Relaxed point defects in Zr3Al3C5 (P63/mmc)

Each is one defect in a periodic cell, named by the atoms that it adds and removes. Nearby atoms may have rearranged, and its site needn't be the most stable one. Unless it was free, the lattice is the bulk crystal's, which may come from another functional.

One interstitial H atom (Al18C30HZr18), relaxed in r2SCAN with the lattice free:
67
Lattice="-5.0333 -2.906 0 5.0333 -2.906 0 0 0 27.6498" pbc="T T T"
Zr 0.002 -5.798 -0.001
C -3.361 -3.854 1.374
C 0 -3.87 1.374
C 3.367 -3.858 1.374
Zr -1.754 -4.781 2.594
Zr 1.761 -4.785 2.594
Zr 0 -2.016 2.594
H 0.002 -5.798 3.176
C -1.676 -2.892 4.157
C 1.68 -2.892 4.243
C 0.002 -5.798 4.301
Al -3.319 -3.844 4.94
Al -0.029 -3.839 4.94
Al -1.679 -0.993 4.94
C -3.355 -3.858 6.933
C 0.001 -3.863 6.933
C 3.361 -3.86 6.933
Al 1.68 -2.892 6.865
Al -1.676 -2.892 7.111
Al 0.002 -5.798 7.166
Al 0.035 -3.831 8.956
Al 3.315 -3.847 8.956
Al 1.689 -0.998 8.956
C 0.002 -5.798 9.526
C -1.676 -2.892 9.552
C 1.68 -2.892 9.661
Zr -1.681 -4.831 11.208
Zr 1.681 -4.824 11.208
Zr 0.006 -1.927 11.208
C -3.353 -3.863 12.438
C 0.004 -3.86 12.438
C 3.356 -3.86 12.438
Zr 0.002 -5.798 13.829
Zr -1.676 -2.892 13.825
Zr 1.68 -2.892 13.834
C -1.675 -4.828 15.215
C 1.681 -4.83 15.215
C 0 -1.924 15.215
Zr -3.349 -3.858 16.46
Zr -0.002 -3.858 16.46
Zr 3.358 -3.865 16.46
C -1.676 -2.892 17.963
C 0.002 -5.798 18.085
C 1.68 -2.892 18.081
Al -1.677 -4.783 18.723
Al -3.313 -1.945 18.723
Al -0.037 -1.948 18.723
Al 0.002 -5.798 20.6
Al 1.68 -2.892 20.61
C -1.675 -4.828 20.726
C 1.681 -4.83 20.726
C 0.001 -1.924 20.726
Al -1.676 -2.892 20.93
Al 1.636 -4.805 22.728
Al 3.358 -1.973 22.728
Al 0.045 -1.898 22.728
C -1.676 -2.892 23.334
C 0.002 -5.798 23.47
C 1.68 -2.892 23.465
Zr -3.361 -3.863 24.997
Zr 0.007 -3.866 24.997
Zr 3.36 -3.853 24.997
C -1.678 -4.83 26.244
C 1.68 -4.827 26.244
C 0.004 -1.925 26.244
Zr -1.676 -2.892 27.613
Zr 1.68 -2.892 27.622

One interstitial S atom (Al24C40SZr24), relaxed in r2SCAN with the lattice free:
89
Lattice="-3.3529 -5.8081 0.0001 -6.7057 0 0 0 0.001 -28.2231" pbc="T T T"
Zr -8.381 -2.93 -28.199
Zr -5.028 -2.929 -28.201
Zr -6.704 -0.023 -28.196
Zr -3.352 -0.023 -28.196
C -6.704 -3.899 -26.809
C -3.352 -3.899 -26.809
C -5.028 -0.99 -26.814
C -1.675 -0.989 -26.812
Zr -6.706 -1.967 -25.569
Zr -3.35 -1.967 -25.569
Zr -8.381 -4.858 -25.548
Zr -5.028 -4.859 -25.545
C -8.381 -2.931 -24.045
C -5.028 -2.931 -24.025
C -6.705 -0.021 -23.935
C -3.351 -0.021 -23.935
Al -6.711 -3.856 -23.286
Al -3.345 -3.856 -23.286
Al -5.028 -1.027 -23.305
Al -1.675 -1.034 -23.301
Al -6.705 -0.021 -21.421
Al -3.351 -0.021 -21.421
C -6.705 -3.894 -21.288
C -3.351 -3.894 -21.288
C -5.028 -0.99 -21.295
C -1.675 -0.991 -21.295
Al -5.028 -2.926 -21.183
Al -8.381 -2.925 -21.119
Al -6.696 -3.935 -19.278
Al -3.36 -3.935 -19.278
Al -5.028 -0.956 -19.296
Al -1.675 -0.947 -19.293
C -8.381 -2.924 -18.674
C -5.028 -2.925 -18.637
C -6.705 -0.026 -18.549
C -3.351 -0.026 -18.549
Zr -8.381 -4.873 -17.016
Zr -5.028 -4.87 -17.007
Zr -6.701 -1.954 -17.037
Zr -3.355 -1.954 -17.037
C -6.71 -3.891 -15.77
C -3.345 -3.891 -15.77
C -5.028 -0.995 -15.782
C -1.675 -1.002 -15.773
Zr -8.381 -2.927 -14.397
Zr -5.028 -2.9 -14.39
Zr -6.68 -0.04 -14.385
Zr -3.376 -0.04 -14.385
C -5.028 -4.865 -13.057
C -8.381 -4.886 -12.98
C -6.686 -1.95 -12.98
C -3.37 -1.95 -12.98
Zr -6.625 -3.942 -11.822
Zr -3.431 -3.942 -11.822
Zr -1.675 -0.9 -11.819
Zr -5.028 -0.992 -11.517
S -8.381 -2.93 -10.565
C -5.028 -2.911 -9.932
C -6.689 -0.034 -9.932
C -3.367 -0.034 -9.932
Al -5.028 -4.865 -9.19
Al -8.381 -4.973 -8.962
Al -6.611 -1.907 -8.961
Al -3.445 -1.907 -8.961
C -8.381 -2.929 -8.925
C -5.028 -4.865 -6.983
Al -8.381 -2.93 -7.018
C -8.381 -4.907 -6.869
C -6.669 -1.941 -6.868
C -3.387 -1.941 -6.868
Al -5.028 -2.937 -6.785
Al -6.711 -0.022 -6.785
Al -3.345 -0.022 -6.785
Al -5.028 -4.866 -4.884
Al -8.381 -4.849 -4.884
Al -6.719 -1.969 -4.884
Al -3.337 -1.969 -4.884
C -5.028 -2.94 -4.192
C -6.714 -0.02 -4.193
C -3.342 -0.02 -4.193
C -8.381 -2.93 -4.14
Zr -6.707 -3.896 -2.614
Zr -3.349 -3.896 -2.614
Zr -5.028 -0.993 -2.627
Zr -1.675 -0.996 -2.612
C -8.381 -4.868 -1.361
C -5.028 -4.865 -1.355
C -6.702 -1.96 -1.361
C -3.354 -1.96 -1.361
